Relaxed structures: P31c Si3N4(10-10) on I-42m Zr3GeO8(101)

2 cells of Si3N4(10-10) on 3 of Zr3GeO8(101), with [1-213] along [1-3-1]; the film is strained by +3.2% and −3.0% in the plane and +0.1% along its normal. The learned potential PET-MAD placed the film on the substrate, for up to three pairs of terminations. DFT then relaxed up to 6 Å on each side of the interface, with the rest of the substrate held and the rest of the film rigid, and the same atoms of each slab alone.

The strained slab of P31c Si3N4(10-10) alone (96 N and 72 Si atoms), relaxed in r2SCAN+rVV10:
168
Lattice="7.5133 5.7962 0 -7.5133 5.7962 0 0 0 32" pbc="T T F"
Si 0.148 4.476 6.589
Si 0.148 10.272 6.589
N -0.102 2.821 6.693
N -0.101 8.617 6.693
N -2.828 7.938 6.807
N 4.685 7.938 6.807
N -0.68 5.827 7.029
N 6.834 5.827 7.029
Si -1.326 1.697 7.142
N 1.764 4.381 7.092
Si -1.326 7.493 7.142
N 1.764 10.177 7.092
N -5.224 7.205 7.45
N 2.289 7.205 7.45
Si 1.375 2.751 7.676
Si 1.375 8.548 7.676
Si -5.334 5.681 8.165
Si 2.18 5.681 8.165
Si -3.61 7.478 8.204
Si 3.903 7.478 8.204
Si -0.663 5.708 8.851
Si 6.85 5.708 8.851
N -3.79 5.768 8.88
N 3.723 5.768 8.88
N -1.359 1.47 8.982
N -1.359 7.266 8.982
N 0.918 2.838 9.338
N -1.447 4.282 9.33
N 0.918 8.634 9.338
N -1.447 10.079 9.33
N -6.57 5.663 9.366
N 0.944 5.663 9.366
N 3.614 2.941 9.471
N 3.614 8.738 9.471
Si -3.101 4.476 9.787
Si 4.412 4.476 9.787
Si -0.697 2.807 9.857
Si -0.697 8.603 9.857
Si 2.195 2.79 10.452
Si 2.195 8.586 10.452
Si -6.247 5.677 11.025
Si 1.267 5.677 11.025
N -5.386 7.144 11.427
N 2.127 7.144 11.427
N -5.438 4.218 11.453
N 2.075 4.218 11.453
N -2.865 4.745 11.507
N 4.648 4.745 11.507
N -0.778 2.844 11.593
N -0.778 8.641 11.593
N -0.219 5.779 11.916
N 7.294 5.779 11.916
Si -1.3 4.439 12.185
Si -1.3 10.235 12.185
Si -4.178 4.44 12.597
Si 3.336 4.44 12.597
Si -0.419 1.541 12.7
Si -0.419 7.338 12.7
Si -5.056 7.34 13.113
Si 2.457 7.34 13.113
N 3.542 2.882 13.381
N 3.542 8.678 13.381
N -4.505 5.769 13.689
N 3.009 5.769 13.689
N 0.896 1.88 13.761
N 0.896 7.676 13.761
N -1.669 1.323 13.887
N -1.652 4.234 13.876
N -1.669 7.119 13.887
N -1.652 10.03 13.876
Si -2.516 2.77 14.315
Si -2.516 8.566 14.315
Si -1.568 5.661 14.855
Si 5.946 5.661 14.855
Si 0.678 1.56 15.448
Si -4.443 5.672 15.429
Si 3.071 5.672 15.429
Si 0.678 7.356 15.448
N -0.064 5.781 15.698
N 7.45 5.781 15.698
N -2.833 2.767 16.004
N -5.21 4.241 16.023
N 2.303 4.241 16.023
N -2.835 5.66 16.006
N 4.678 5.66 16.006
N -5.21 7.14 15.984
N 2.303 7.14 15.984
N -2.833 8.563 16.004
N -0.064 2.884 16.312
N -0.064 8.681 16.312
Si 3.071 2.774 16.577
Si 0.679 4.458 16.563
Si 3.072 8.571 16.577
Si 0.679 10.254 16.563
Si -1.567 2.764 17.156
Si -1.567 8.56 17.156
Si -2.518 5.67 17.695
Si 4.995 5.671 17.695
N -1.649 1.336 18.133
N -1.669 4.225 18.119
N -1.649 7.132 18.133
N -1.669 10.021 18.119
N 0.897 4.78 18.25
N 0.897 10.576 18.25
N 3.013 2.87 18.318
N 3.013 8.666 18.318
N -3.976 5.779 18.627
N 3.538 5.779 18.627
Si -5.056 4.439 18.895
Si 2.457 4.439 18.895
Si -0.421 4.44 19.308
Si -0.421 10.236 19.308
Si -4.176 7.338 19.411
Si 3.338 7.338 19.411
Si -1.299 1.544 19.824
Si -1.299 7.34 19.824
N -0.215 2.882 20.092
N -0.215 8.678 20.092
N -0.748 5.769 20.399
N 6.765 5.769 20.399
N -2.86 7.676 20.472
N 4.653 7.676 20.472
N -5.38 4.245 20.581
N 2.133 4.245 20.581
N -5.432 7.122 20.551
N 2.081 7.122 20.551
Si 1.268 2.781 20.976
Si 1.268 8.577 20.976
Si -5.311 5.692 21.542
Si 2.202 5.692 21.542
Si -0.686 5.714 22.134
Si 6.827 5.714 22.134
Si -3.095 7.388 22.199
Si 4.418 7.388 22.199
N -3.889 5.848 22.512
N 3.624 5.848 22.512
N 0.951 2.769 22.636
N 0.951 8.565 22.636
N -1.439 1.396 22.661
N -6.586 5.747 22.656
N 0.927 5.747 22.656
N -1.439 7.192 22.661
N -1.35 4.378 22.999
N -1.35 10.175 22.999
Si -0.66 2.829 23.131
Si -0.66 8.626 23.131
N -3.774 8.679 23.115
N 3.739 8.679 23.115
Si 2.195 2.795 23.824
Si -3.6 4.597 23.79
Si 3.914 4.597 23.79
Si 2.195 8.591 23.824
Si -6.119 5.659 24.308
Si 1.394 5.659 24.308
N -5.213 4.316 24.544
N 2.3 4.316 24.544
Si -1.311 4.613 24.848
Si -1.311 10.41 24.848
N 1.789 1.494 24.904
N 1.789 7.29 24.904
N -0.668 2.939 24.954
N -0.668 8.735 24.954
N -2.806 5.073 25.172
N 4.708 5.073 25.172
N -0.081 5.73 25.293
N -0.081 11.526 25.293
Si 0.171 1.591 25.391
Si 0.171 7.388 25.391

The interface (12 Ge, 96 N, 96 O, 72 Si and 36 Zr atoms), relaxed in r2SCAN+rVV10:
312
Lattice="7.5133 5.7962 0 -7.5133 5.7962 0 0 0 51.2" pbc="T T F"
O 1.061 2.664 6.532
O -1.444 8.46 6.532
O 3.565 8.46 6.532
Ge -2.949 3.693 7.47
Ge 2.06 3.693 7.47
Ge -0.445 9.489 7.47
O -3.428 5.371 7.655
O 1.581 5.371 7.655
O 6.59 5.371 7.655
O -5.923 6.124 7.738
O -0.914 6.124 7.738
O 4.095 6.124 7.738
Zr 0.092 1.469 8.072
O -1.339 3.428 8.092
O 3.669 3.428 8.092
Zr -2.413 7.265 8.072
Zr 2.596 7.265 8.072
O 1.165 9.224 8.092
O -3.894 3.191 9.041
O 1.115 3.191 9.041
O -1.39 8.987 9.041
Zr -5.028 5.171 9.201
Zr -0.019 5.171 9.201
Zr 4.989 5.171 9.201
O -1.487 1.213 9.498
O -3.991 7.009 9.498
O 1.017 7.009 9.498
O -6.466 6.597 10.174
O -1.457 6.597 10.174
O 3.552 6.597 10.174
Zr -2.447 2.693 10.471
Zr 2.562 2.693 10.471
Zr 0.057 8.489 10.471
O -0.946 4.005 10.816
O 4.063 4.005 10.816
O 1.558 9.801 10.816
O -3.559 4.852 11.016
O 1.45 4.852 11.016
O -1.055 10.649 11.016
Ge -0.013 0.372 11.535
Ge -2.518 6.168 11.535
Ge 2.491 6.168 11.535
O -1.069 1.692 12.099
O -3.573 7.489 12.099
O 1.435 7.489 12.099
O 1.519 2.541 12.192
O -0.985 8.337 12.192
O 4.023 8.337 12.192
Zr 0 3.825 12.669
Zr -2.504 9.621 12.669
Zr 2.504 9.621 12.669
O -6.444 5.799 12.909
O -1.435 5.799 12.909
O 3.573 5.799 12.909
O -4.023 5.339 13.628
O 0.986 5.339 13.628
O 5.994 5.339 13.628
Zr -5.009 7.264 13.799
Zr 0 7.264 13.799
Zr 5.009 7.264 13.799
O -1.519 3.392 13.969
O 3.49 3.392 13.969
O 0.985 9.188 13.969
O 1.069 2.933 14.688
O -1.435 8.729 14.688
O 3.573 8.729 14.688
Zr -2.504 4.907 14.928
Zr 2.504 4.907 14.928
Zr 0 10.703 14.928
O -5.994 6.191 15.405
O -0.986 6.191 15.405
O 4.023 6.191 15.405
O -1.069 1.243 15.498
O -3.573 7.039 15.498
O 1.435 7.039 15.498
Ge 0 2.55 16.057
Ge -2.504 8.346 16.057
Ge 2.504 8.346 16.057
O -1.069 3.857 16.616
O 3.94 3.857 16.616
O 1.435 9.653 16.616
O -3.49 4.705 16.709
O 1.519 4.705 16.709
O -0.986 10.501 16.709
Zr -5.009 5.989 17.186
Zr 0 5.989 17.186
Zr 5.009 5.989 17.186
O 1.069 2.167 17.426
O -1.435 7.963 17.426
O 3.573 7.963 17.426
O -1.519 1.707 18.145
O -4.023 7.503 18.145
O 0.986 7.504 18.145
Zr -2.504 3.632 18.316
Zr 2.504 3.632 18.316
Zr 0 9.428 18.316
O -6.528 5.556 18.486
O -1.519 5.556 18.486
O 3.49 5.556 18.486
O 1.041 5.098 19.146
O -3.956 5.139 19.232
O 6.09 5.095 19.172
Zr 0.004 1.274 19.433
Zr -2.564 7.068 19.466
Zr 2.571 7.096 19.477
O 1.547 2.471 19.948
O 3.985 3.325 19.942
O 4.084 8.334 19.937
O -1.007 8.354 19.87
O -1.068 3.48 20.123
O 1.404 9.228 20.071
Ge 5.005 4.649 20.486
Ge 0.011 4.823 20.547
Ge -5.047 4.753 20.575
O 3.761 5.78 20.959
O -1.12 6.086 21.105
O -1.122 1.082 21.16
O -6.111 6.02 21.229
O 1.42 6.897 21.269
O -3.533 6.962 21.345
Zr -0.129 8.176 21.647
O 1.245 4.288 21.707
O -1.44 10.037 21.847
Zr 2.359 2.389 21.891
Zr -2.273 2.666 21.857
O -3.899 4.326 21.867
Zr 2.506 5.662 22.62
O 3.665 7.548 22.687
Zr -0.206 0.275 22.829
Zr -2.678 5.885 22.889
O 0.866 9.535 22.871
O 3.562 3.863 23.004
O -1.335 4.291 22.985
O -1.394 7.595 23.246
O 0.999 1.948 23.253
O -1.417 1.836 23.594
Zr 2.531 8.846 23.724
O -4.168 6.891 23.999
Zr -2.148 9.347 24.023
O 1.839 6.941 24.116
O -3.522 4.397 24.232
O 1.193 4.721 24.303
O 6.412 5.129 24.273
Zr -0.452 3.35 24.627
Si 1.675 5.879 25.389
Si -4.851 6.89 25.522
N 2.69 8.754 25.846
Si -3.569 4.1 25.866
N 2.745 2.68 26.081
N -2.168 9.198 26.101
N 0.918 1.099 26.217
N -1.983 3.627 26.203
N 3.116 5.428 26.273
N -4.103 5.646 26.414
Si 3.808 3.854 26.55
N 0.715 6.831 26.452
N 0.434 4.061 26.65
N 0.307 9.772 26.737
Si 1.37 8.444 26.874
Si 1.299 2.666 27.012
Si -7.003 5.577 27.33
Si 0.373 5.532 27.544
Si -1.258 9.624 27.539
Si -1.739 3.888 27.907
Si 3.215 5.684 28.031
N 6.455 5.543 28.095
Si -4.185 5.61 28.13
N 3.993 4.101 28.292
N -1.124 5.492 28.313
N -3.39 4.101 28.503
N -5.815 5.6 28.608
N 4.083 7.031 28.587
N 1.748 8.446 28.585
N 1.696 2.654 28.668
N 1.655 5.59 28.676
N -3.434 7.054 28.672
N -1.034 2.551 28.822
N -0.998 8.359 28.774
Si 5.718 6.772 29.079
Si -1.804 6.85 29.146
Si 3.328 2.727 29.169
Si 3.341 8.505 29.155
Si 0.467 8.494 29.713
Si 0.413 2.697 29.769
Si -6.148 5.597 30.282
Si 1.358 5.607 30.334
N 0.536 1.252 30.733
N 0.486 4.141 30.732
N 0.534 7.067 30.73
N 0.51 9.927 30.711
N -2.031 6.544 30.836
N 5.482 6.511 30.801
N 3.403 2.658 30.9
N 3.382 8.424 30.9
N -4.676 5.507 31.216
N 2.838 5.507 31.216
Si -3.595 6.847 31.484
Si 3.918 6.847 31.484
Si -0.717 1.05 31.897
Si -0.717 6.846 31.897
Si -4.476 3.948 32
Si 3.038 3.948 32
Si 0.161 3.946 32.413
Si 0.161 9.742 32.413
N -0.923 2.608 32.681
N -0.923 8.404 32.681
N -0.39 5.517 32.988
N 7.123 5.517 32.988
N 1.722 3.61 33.061
N 1.722 9.406 33.061
N -3.226 4.167 33.187
N 4.287 4.167 33.187
N -3.243 7.052 33.175
N 4.271 7.052 33.175
Si -2.379 2.72 33.614
Si -2.379 8.516 33.614
Si -3.327 5.625 34.155
Si 4.186 5.625 34.155
Si 1.94 3.93 34.748
Si -0.452 5.614 34.729
Si 7.061 5.614 34.729
Si 1.94 9.726 34.748
N -4.831 5.505 34.998
N 2.682 5.505 34.998
N 0.315 1.249 35.322
N -2.062 2.723 35.304
N 0.315 4.146 35.283
N -2.06 5.626 35.306
N 5.453 5.626 35.306
N 0.315 7.045 35.322
N -2.062 8.519 35.304
N 0.315 9.942 35.283
N 2.683 2.605 35.612
N 2.683 8.402 35.612
Si -0.453 2.715 35.877
Si -5.574 6.828 35.863
Si 1.94 6.828 35.863
Si -0.453 8.511 35.877
Si -3.328 2.726 36.456
Si -3.327 8.522 36.456
Si -2.377 5.615 36.995
Si 5.137 5.616 36.995
N -3.245 4.154 37.432
N 4.268 4.154 37.432
N -3.226 7.061 37.419
N 4.288 7.061 37.419
N -5.792 6.506 37.549
N 1.722 6.506 37.549
N -0.394 2.62 37.617
N -0.394 8.416 37.617
N -0.919 5.507 37.926
N 6.594 5.507 37.926
Si 0.161 1.051 38.195
Si 0.162 6.847 38.195
Si -4.474 6.846 38.608
Si 3.04 6.846 38.608
Si -0.719 3.948 38.711
Si -0.719 9.745 38.711
Si -3.596 3.946 39.124
Si 3.918 3.946 39.124
N 2.834 2.608 39.392
N 2.834 8.404 39.392
N -4.147 5.517 39.699
N 3.367 5.517 39.699
N -2.034 3.61 39.771
N -2.034 9.406 39.771
N 0.486 1.245 39.88
N 0.537 4.164 39.85
N 0.486 7.041 39.88
N 0.537 9.96 39.85
Si 1.35 2.709 40.276
Si 1.35 8.505 40.276
Si -7.097 5.594 40.842
Si 0.417 5.594 40.842
Si -4.209 5.572 41.434
Si 3.305 5.572 41.434
Si -1.8 3.898 41.499
Si -1.8 9.694 41.499
N -1.006 5.438 41.812
N 6.508 5.438 41.812
N 1.667 2.721 41.936
N 1.667 8.517 41.936
N -3.456 4.094 41.961
N 4.057 4.094 41.961
N -5.822 5.539 41.956
N 1.691 5.539 41.956
N -3.545 6.908 42.299
N 3.968 6.907 42.299
N -1.12 2.607 42.415
Si 3.278 2.66 42.43
N -1.12 8.403 42.415
Si 3.278 8.457 42.43
Si 0.423 2.695 43.123
Si -1.295 6.689 43.089
Si 6.218 6.689 43.089
Si 0.423 8.491 43.123
Si -6.289 5.628 43.608
Si 1.224 5.628 43.608
N 0.318 1.174 43.844
N 0.318 6.97 43.844
Si -3.584 6.673 44.148
Si 3.93 6.673 44.148
N 0.83 3.996 44.203
N 0.83 9.792 44.203
N 3.286 2.551 44.253
N 3.286 8.347 44.253
N -2.089 6.213 44.472
N 5.424 6.213 44.472
N -4.813 5.556 44.593
N 2.7 5.556 44.593
Si 2.448 3.898 44.691
Si 2.448 9.695 44.691

The interface (12 Ge, 96 N, 96 O, 72 Si and 36 Zr atoms), relaxed in r2SCAN+rVV10:
312
Lattice="7.5133 5.7962 0 -7.5133 5.7962 0 0 0 51.2" pbc="T T F"
O -1.5 4.927 6.636
O 3.509 4.927 6.636
O 1.005 10.723 6.636
O -0.959 1.69 7.193
Zr -5.177 6.453 7.223
Zr -0.169 6.453 7.223
Zr 4.84 6.453 7.223
O -3.464 7.486 7.193
O 1.545 7.486 7.193
O -3.405 2.637 7.407
O 1.604 2.637 7.407
O -0.9 8.433 7.407
Ge -2.491 4.108 7.84
Ge 2.518 4.108 7.84
Ge 0.013 9.904 7.84
O -3.854 5.179 8.354
O 1.154 5.179 8.354
O 6.163 5.179 8.354
O -6.137 6.301 8.911
O -1.129 6.301 8.911
O 3.88 6.301 8.911
Zr -0.112 1.923 8.974
Zr -2.617 7.719 8.974
Zr 2.392 7.719 8.974
O -1.425 3.72 9.245
O 3.584 3.72 9.245
O 1.079 9.516 9.245
O -4.02 3.226 10.133
O 0.989 3.226 10.133
O -1.515 9.022 10.133
O -1.448 1.243 10.378
Zr -5.019 5.121 10.355
Zr -0.01 5.121 10.355
Zr 4.998 5.121 10.355
O -3.952 7.04 10.378
O 1.056 7.04 10.378
Zr -2.538 2.7 11.443
Zr 2.47 2.7 11.443
O -6.288 6.58 11.365
O -1.28 6.58 11.365
O 3.729 6.58 11.365
Zr -0.034 8.496 11.443
O -0.986 4.027 11.92
O 4.023 4.027 11.92
O 1.519 9.823 11.92
O -3.573 4.875 12.012
O 1.435 4.875 12.012
O -1.069 10.671 12.012
Ge 0 0.386 12.571
Ge -2.504 6.182 12.571
Ge 2.504 6.182 12.571
O -1.069 1.692 13.131
O -3.573 7.489 13.131
O 1.435 7.489 13.131
O 1.519 2.541 13.223
O -0.985 8.337 13.223
O 4.023 8.337 13.223
Zr 0 3.825 13.701
Zr -2.504 9.621 13.701
Zr 2.504 9.621 13.701
O -6.444 5.799 13.94
O -1.435 5.799 13.94
O 3.573 5.799 13.94
O -4.023 5.339 14.659
O 0.986 5.339 14.659
O 5.994 5.339 14.659
Zr -5.009 7.264 14.83
Zr 0 7.264 14.83
Zr 5.009 7.264 14.83
O -1.519 3.392 15.001
O 3.49 3.392 15.001
O 0.985 9.188 15.001
O 1.069 2.933 15.72
O -1.435 8.729 15.72
O 3.573 8.729 15.72
Zr -2.504 4.907 15.959
Zr 2.504 4.907 15.959
Zr 0 10.703 15.959
O -5.994 6.191 16.437
O -0.986 6.191 16.437
O 4.023 6.191 16.437
O -1.069 1.243 16.529
O -3.573 7.039 16.529
O 1.435 7.039 16.529
Ge 0 2.55 17.088
Ge -2.504 8.346 17.088
Ge 2.504 8.346 17.088
O -1.069 3.857 17.648
O 3.94 3.857 17.648
O 1.435 9.653 17.648
O -3.49 4.705 17.74
O 1.519 4.705 17.74
O -0.986 10.501 17.74
Zr -5.009 5.989 18.218
Zr 0 5.989 18.218
Zr 5.009 5.989 18.218
O 1.069 2.167 18.457
O -1.435 7.963 18.457
O 3.573 7.963 18.457
O -1.544 1.735 19.235
O -4.018 7.465 19.199
O 1.005 7.469 19.201
Zr 2.494 3.623 19.333
Zr 0.002 9.396 19.305
Zr -2.483 3.661 19.365
O 3.46 5.554 19.444
O -6.522 5.536 19.493
O -1.549 5.586 19.506
O 6.064 5.077 20.134
O 1.11 5.113 20.28
O -3.864 5.124 20.369
Zr 0.016 1.25 20.456
Zr -2.603 6.986 20.607
Zr 2.528 7.032 20.567
O -1.063 8.302 20.835
O 1.525 2.502 20.957
O 3.925 3.331 21.03
O -1.035 3.472 21.097
O 3.935 8.518 21.093
O 1.435 9.066 21.109
Ge 5.011 4.662 21.482
Ge -4.779 4.4 21.719
Ge 0.074 4.734 21.684
O 3.879 5.911 21.913
O -6.018 5.614 22.122
O -0.989 6.069 22.133
O -0.967 1.076 22.253
O 1.653 6.973 22.536
Zr -0.093 7.998 22.545
O -3.456 7.041 22.7
O -1.369 10.015 22.727
Zr 2.53 2.699 22.769
Zr -2.341 2.593 22.855
O 1.303 4.42 22.91
O -3.672 4.375 23.175
Zr 0.037 11.344 23.503
O -0.892 3.491 23.943
O 3.599 3.931 23.855
Zr 2.913 5.793 23.892
O 1.333 1.526 23.951
O 4.283 7.253 24.068
O 0.513 9.339 24.075
O -1.25 7.589 24.284
Zr -3.012 6.17 24.499
Si -0.472 8.701 25.259
Si -0.39 3.726 25.459
Si 1.286 1.172 25.571
N -7.438 5.774 25.596
N 0.018 5.337 25.901
N -4.614 6.466 25.874
N 2.757 5.996 26.014
N 0.67 2.621 26.231
N -1.615 9.568 26.224
N -1.914 3.863 26.347
N 0.629 7.993 26.306
Si 1.214 6.39 26.462
N -2.294 6.741 26.589
Si 6.348 5.418 26.73
N 5.218 6.689 26.69
Si -1.367 5.389 26.984
Si -2.131 8.307 27.345
Si -2.147 2.463 27.351
Si 3.635 6.481 27.461
Si -4.21 6.63 27.627
Si 0.745 2.501 27.965
Si 0.697 8.293 28
N 3.826 8.177 28.091
N -3.664 8.262 28.084
N 1.461 6.696 28.226
N -5.911 6.794 28.259
N -0.864 2.495 28.523
N 6.727 5.373 28.45
N 1.516 9.703 28.488
N 1.504 3.92 28.555
N -0.871 5.388 28.594
N -0.908 8.288 28.555
N 3.966 5.232 28.677
N -3.605 5.256 28.659
Si -4.372 3.682 28.987
Si 3.146 3.738 29.021
Si -6.696 5.423 29.007
Si 0.758 5.374 29.09
Si 5.439 5.393 29.59
Si -2.182 5.405 29.662
Si -1.193 2.496 30.19
Si -1.211 8.303 30.217
N -2.035 3.953 30.616
N -2.096 6.846 30.622
N 5.468 6.822 30.603
N -2.017 9.765 30.621
N 2.925 3.428 30.716
N 2.92 9.22 30.703
N -6.674 5.336 30.77
N 0.836 5.334 30.809
N 0.278 2.403 31.106
N 0.278 8.199 31.106
Si 1.358 3.743 31.375
Si 1.358 9.54 31.375
Si -3.277 3.742 31.788
Si 4.236 3.742 31.788
Si 0.477 0.844 31.89
Si 0.477 6.641 31.89
Si -2.399 6.638 32.304
Si 5.114 6.638 32.304
N -3.483 5.3 32.572
N 4.03 5.3 32.572
N -2.95 2.413 32.879
N -2.95 8.209 32.879
N -0.838 6.302 32.951
N 6.675 6.302 32.951
N 1.71 3.948 33.066
N -5.786 6.859 33.077
N 1.727 6.859 33.077
N 1.71 9.744 33.066
Si -4.939 5.412 33.505
Si 2.575 5.412 33.505
Si 1.626 2.521 34.045
Si 1.626 8.317 34.045
Si -0.62 0.826 34.639
Si -3.012 2.51 34.62
Si -0.62 6.623 34.639
Si -3.012 8.306 34.62
N 0.122 2.401 34.889
N 0.122 8.197 34.889
N 2.893 2.522 35.196
N -2.245 3.941 35.213
N -4.622 5.415 35.194
N 2.891 5.415 35.194
N -2.245 6.838 35.174
N 5.268 6.838 35.174
N 2.893 8.318 35.196
N -2.245 9.737 35.213
N 0.122 5.298 35.502
N 0.122 11.094 35.502
Si -0.62 3.724 35.753
Si -3.013 5.407 35.767
Si 4.5 5.407 35.767
Si -0.62 9.52 35.753
Si -5.888 5.418 36.346
Si 1.626 5.418 36.346
Si 2.577 2.512 36.885
Si 2.576 8.308 36.885
N 1.728 3.957 37.31
N -5.805 6.846 37.323
N 1.708 6.846 37.323
N 1.728 9.753 37.31
N -0.838 3.402 37.44
N -0.838 9.198 37.44
N -2.954 5.312 37.508
N 4.559 5.312 37.508
N -3.479 8.199 37.817
N 4.034 8.199 37.817
Si -2.399 3.743 38.085
Si -2.399 9.54 38.085
Si 0.48 3.742 38.498
Si 0.48 9.539 38.498
Si -3.279 6.641 38.601
Si 4.234 6.641 38.601
Si -6.156 6.638 39.014
Si 1.358 6.638 39.014
N 0.274 5.3 39.282
N 0.274 11.096 39.282
N 0.806 2.413 39.589
N 0.806 8.209 39.589
N -4.595 6.302 39.662
N 2.919 6.302 39.662
N -2.023 6.856 39.741
N 5.491 6.856 39.741
N -2.074 3.937 39.771
N -2.074 9.733 39.771
Si -1.21 5.401 40.166
Si 6.303 5.401 40.166
Si -2.143 2.49 40.732
Si -2.143 8.286 40.732
Si 0.745 2.468 41.325
Si 0.745 8.264 41.325
Si -4.36 6.59 41.389
Si 3.153 6.59 41.389
N -3.566 8.13 41.702
N 3.948 8.13 41.702
N -0.869 2.435 41.846
N -0.893 5.413 41.826
N 6.621 5.413 41.826
N -0.869 8.231 41.846
N -6.016 6.786 41.852
N 1.497 6.786 41.852
N 1.408 3.804 42.189
N 1.408 9.6 42.189
N -3.681 5.299 42.305
N 3.833 5.299 42.305
Si -6.795 5.353 42.321
Si 0.718 5.353 42.321
Si -3.855 3.585 42.98
Si 3.658 3.585 42.98
Si -2.137 5.387 43.014
Si 5.377 5.387 43.014
Si -1.336 2.524 43.498
Si -1.336 8.32 43.498
N -2.242 3.866 43.734
N -2.242 9.662 43.734
Si 1.37 3.569 44.038
Si 1.37 9.365 44.038
N -6.787 5.243 44.144
N 0.726 5.243 44.144
N -1.73 6.688 44.094
N 5.783 6.688 44.094
N 2.864 3.109 44.363
N 2.864 8.905 44.363
N 0.14 2.452 44.483
N 0.14 8.248 44.483
Si -0.112 0.794 44.581
Si -0.112 6.591 44.581
